Relaxed surfaces of CsBa2GeFO4 (I4/mcm)

Miller indices refer to the conventional cell with roughly a = 7.6 Å, c = 11.4 Å. A slab's termination, or an adsorbate's site, needn't be the most stable one. Unless it was free, the lattice is the bulk crystal's, which may come from another functional.

A (100) slab (12 Ba, 6 Cs, 6 F, 6 Ge and 24 O atoms), relaxed in r2SCAN:
54
Lattice="7.5997 0 0 0 11.3646 0 0 0 26.7164" pbc="T T F"
Ba 2.887 0 8.387
Ba 4.713 5.682 8.387
O 4.808 1.754 8.668
O 2.792 3.928 8.668
O 2.792 7.436 8.668
O 4.808 9.611 8.668
Cs 0 2.841 9.39
Cs 0 8.523 9.39
F 0.407 0 9.571
Ge 3.8 2.841 9.622
F 7.193 5.682 9.571
Ge 3.8 8.523 9.622
O 2.912 1.616 10.549
O 4.688 4.066 10.549
O 4.688 7.299 10.549
O 2.912 9.748 10.549
Ba 5.397 0 10.858
Ba 2.202 5.682 10.858
Ba 1.451 0 12.029
Ba 6.148 5.682 12.029
O 6.663 1.703 12.372
O 0.937 3.979 12.372
O 0.937 7.386 12.372
O 6.663 9.661 12.372
F 3.8 0 13.358
Ge 0 2.841 13.358
Cs 3.8 2.841 13.358
F 3.8 5.682 13.358
Ge 0 8.523 13.358
Cs 3.8 8.523 13.358
O 0.937 1.703 14.344
O 6.663 3.979 14.344
O 6.663 7.386 14.344
O 0.937 9.661 14.344
Ba 6.148 0 14.688
Ba 1.451 5.682 14.688
Ba 2.202 0 15.859
Ba 5.397 5.682 15.859
O 4.688 1.616 16.167
O 2.912 4.066 16.167
O 2.912 7.299 16.167
O 4.688 9.748 16.167
F 7.193 0 17.146
Ge 3.8 2.841 17.094
F 0.407 5.682 17.146
Ge 3.8 8.523 17.094
Cs 0 2.841 17.326
Cs 0 8.523 17.326
O 2.792 1.754 18.049
O 4.808 3.928 18.049
O 4.808 7.436 18.049
O 2.792 9.611 18.049
Ba 4.713 0 18.329
Ba 2.887 5.682 18.329

A (112) slab (12 Ba, 6 Cs, 6 F, 6 Ge and 24 O atoms), relaxed in r2SCAN:
54
Lattice="7.8209 0 0 0 10.7475 0 0 0 28.0931" pbc="T T F"
Cs 5.415 10.699 8.197
Ba 2.837 6.159 8.424
O 4.783 7.815 8.578
O 3.358 1.408 9.521
O 3.465 4.132 9.481
Ba 1 2.591 9.74
O 6.097 2.621 9.797
F 0.554 5.471 9.81
Ge 4.349 2.727 10.106
F 0.117 10.725 10.067
Ge 4.413 8.033 10.281
O 2.639 7.86 10.351
Ba 7.753 8.072 10.757
O 5.15 9.463 11.001
O 5.226 6.77 11.226
O 4.383 2.783 11.895
Ba 6.388 4.642 11.978
Cs 2.482 10.672 11.963
Ba 6.367 0.753 12.098
Cs 2.451 5.372 12.172
O 0.785 2.675 12.267
O 7.692 6.717 13.221
O 7.667 9.401 13.222
Ba 5.103 8.059 13.606
O 2.437 8.07 13.898
F 4.565 0 14.047
Ge 0.629 2.681 14.047
F 4.565 5.374 14.047
Ge 0.679 8.066 14.046
O 6.692 2.678 14.195
Ba 4.027 2.689 14.488
O 1.462 1.347 14.871
O 1.437 4.03 14.872
O 0.524 8.072 15.826
Cs 6.678 5.375 15.921
Ba 2.762 9.994 15.995
Cs 6.647 0.076 16.13
Ba 2.742 6.105 16.115
O 4.747 7.965 16.198
O 3.903 3.978 16.867
O 3.979 1.285 17.092
Ba 1.376 2.676 17.336
O 6.49 2.887 17.742
Ge 4.716 2.714 17.812
F 1.192 0.023 18.026
Ge 4.781 8.02 17.987
F 0.754 5.277 18.283
O 3.032 8.127 18.296
Ba 0.309 8.157 18.353
O 5.664 6.615 18.612
O 5.771 9.339 18.572
O 4.347 2.932 19.515
Ba 6.292 4.589 19.669
Cs 3.714 0.049 19.896

A (101) slab (16 Ba, 8 Cs, 8 F, 8 Ge and 32 O atoms), relaxed in r2SCAN:
72
Lattice="7.8209 0 0 -0.4362 13.2848 0 0 0 29.0147" pbc="T T F"
F 7.512 0.039 8.36
O 6.591 7.724 8.707
Cs 1.447 11.683 8.758
O 3.056 0.996 8.893
Ba 0.677 2.135 9.339
Ba 4.425 8.963 9.39
Cs 5.531 5.202 9.506
O 1.547 8.706 9.479
O 5.656 2.292 9.719
Ge -0.218 8.641 9.794
Ge 3.893 2.106 9.936
O 2.937 3.625 9.941
O 6.725 10.182 9.988
Ba 5.517 12.802 10.239
Ba 1.796 6.047 10.359
F 3.636 10.955 11.011
F -0.041 4.381 11.196
O 4.02 7.422 11.331
O -0.127 7.76 11.364
O 0.313 0.865 11.499
O 3.951 1.339 11.556
Ba 1.833 9.306 12.418
Ba 6.035 2.583 12.514
O 4.807 4.924 12.716
Ge 3.956 6.466 12.844
O 0.635 11.566 12.809
Cs 5.733 9.876 12.925
Ge -0.218 13.111 12.937
Cs 2.018 3.185 12.986
O 2.193 6.341 12.997
O 5.837 12.981 13.054
Ba 3.137 12.873 13.339
Ba 7.305 6.212 13.381
O 4.775 7.167 14.238
O 1.026 0.501 14.369
F 0.025 8.688 14.422
F 4.103 2.059 14.593
O 3.103 10.247 14.645
O 7.174 3.58 14.776
Ba 4.644 4.535 15.633
Ba 0.555 11.16 15.676
O 1.935 4.407 16.018
Cs 2.11 7.563 16.029
O 5.676 11.051 15.961
Cs 6.216 0.871 16.09
Ge 3.911 10.921 16.077
Ge 0.172 4.281 16.171
O 3.057 12.466 16.205
O 7.143 5.823 16.298
Ba 5.914 8.164 16.501
Ba 2.296 1.442 16.597
O 0.178 9.409 17.458
O 3.816 9.882 17.515
O 4.256 2.988 17.651
O 0.109 3.326 17.684
F 4.169 6.366 17.818
F 0.056 13.077 18.004
Ba 2.333 4.701 18.656
Ba 5.996 11.23 18.776
O 5.225 0.566 19.026
O 1.191 7.122 19.074
Ge 0.235 8.641 19.078
Ge 4.347 2.107 19.22
O 6.293 8.455 19.295
O 2.581 2.041 19.536
Cs 6.418 5.546 19.509
Ba 7.524 1.784 19.624
Ba 3.451 8.612 19.676
O 1.073 9.752 20.122
O 5.359 3.023 20.308
Cs 2.246 12.349 20.257
F 4.437 10.708 20.654

A (110) slab (8 Ba, 4 Cs, 4 F, 4 Ge and 16 O atoms), relaxed in r2SCAN with the first 10 atoms held:
36
Lattice="7.8209 0 0 -0.4362 7.8087 0 0 0 26.3758" pbc="T T F"
O 3.07 0.795 12.226
O 0.622 3.109 12.226
Ba 5.539 5.857 12.812
F 0 0 13.564
Cs 5.757 1.952 13.564
F 3.692 3.904 13.564
Cs 1.628 5.857 13.564
Ba 1.846 1.952 14.315
O 6.762 4.699 14.901
O 4.315 7.014 14.901
Cs 5.757 1.952 8.182
Cs 1.628 5.857 8.182
F 3.929 4.155 8.28
F 7.148 7.558 8.28
Ba 5.539 5.857 9.217
O 3.209 0.664 9.473
O 0.484 3.241 9.473
Ba 0.565 0.597 10.755
Ba 3.127 3.307 10.755
O 5.71 0.162 10.916
O 5.803 3.742 10.916
Ge 7.579 3.926 10.911
O -0.157 5.711 10.916
O 3.413 6.002 10.916
Ge 3.498 7.787 10.911
Ge 3.902 0.008 16.269
O 3.919 1.811 16.283
O 7.595 2.094 16.283
Ge -0.21 3.896 16.269
O 1.589 4.014 16.283
O 1.667 7.699 16.283
Ba 4.298 4.545 16.362
Ba 6.779 7.168 16.362
O 6.781 4.682 17.577
O 4.296 7.031 17.577
Ba 1.846 1.952 17.847

A (301) slab (20 Ba, 10 Cs, 10 F, 10 Ge and 40 O atoms), relaxed in r2SCAN with the first 39 atoms held:
90
Lattice="7.5997 0 0 -3.7998 17.4653 0 0 0 29.8726" pbc="T T F"
O -0.954 8.829 12.402
O 0.954 0.61 12.525
F 3.8 4.719 12.464
Ba 2.431 16.341 12.563
O 6.645 2.868 13.029
Ge 0 7.493 13.082
Cs 3.8 7.493 13.082
O -0.954 12.117 13.135
O 0.954 14.376 13.638
Ba -1.368 16.11 13.601
F 3.8 10.266 13.7
Ba 1.368 4.422 13.799
O -0.954 6.156 13.762
O 0.954 8.414 14.265
Ge 0 13.039 14.318
Cs 3.8 13.039 14.318
O 4.754 0.198 14.371
Ba 5.168 4.19 14.837
O 2.846 2.456 14.875
F 3.8 15.812 14.936
Ba -1.368 9.968 15.036
O 0.954 11.702 14.998
O -0.954 13.96 15.501
Cs 0 1.12 15.554
Ge 3.8 1.12 15.554
O 2.846 5.744 15.608
O 4.754 8.003 16.111
Ba 2.431 9.737 16.073
F 0 3.893 16.173
O -0.954 17.248 16.234
Ba 1.368 15.514 16.272
O 4.754 2.041 16.738
Cs 0 6.666 16.791
Ge 3.8 6.666 16.791
O 4.754 11.291 16.844
O 2.846 13.549 17.347
Ba -2.431 15.283 17.31
F 0 9.439 17.409
O 4.754 5.329 17.47
O 4.617 9.364 8.543
O 2.389 7.339 8.695
Ba 2.898 11.23 8.851
Cs -0.281 8.333 9.024
Ge 3.732 8.162 9.466
O -2.766 12.936 9.508
F 0.415 10.96 9.961
O 2.841 15.111 9.952
Ba -2.858 16.858 10.011
O 4.691 6.791 10.147
Ba 2.411 5.352 10.184
Cs 0.059 13.858 10.473
Ge 3.823 13.821 10.647
O 6.661 1.089 10.666
O 3.107 9.279 10.728
O 0.99 3.301 11.141
F -0.448 16.619 11.123
Ba 6.246 5.09 11.335
Ba -2.233 10.802 11.317
O 2.901 12.451 11.295
Ge 0.019 1.97 11.845
O 0.865 6.542 11.828
O -2.891 14.829 11.823
Cs 3.847 1.819 11.875
Ba 1.454 10.551 12.401
Ba 2.331 3.643 17.558
O 2.844 7.601 17.943
Ge 3.744 12.156 18.02
O 2.904 16.795 17.978
Cs -0.087 12.276 18.122
O 0.97 1.639 18.564
O 2.664 10.882 18.593
Ba 5.917 3.412 18.741
F 0.4 15.02 18.667
Ba 5.176 8.977 18.754
O 0.614 4.757 19.067
Ge -0.008 0.306 19.19
O 4.687 13.034 19.217
Cs 3.747 0.285 19.433
O -0.781 7.282 19.743
Ba 2.846 14.719 19.85
Ba 1.592 8.692 19.891
O -2.848 16.441 19.854
F 3.398 3.221 19.965
O 6.586 1.164 20.344
Ge 0.072 5.864 20.379
F 3.901 8.791 20.875
Ba 0.964 2.9 21.026
O -0.886 4.641 21.229
O 1.466 6.455 21.23
Cs 4.228 6.058 21.734
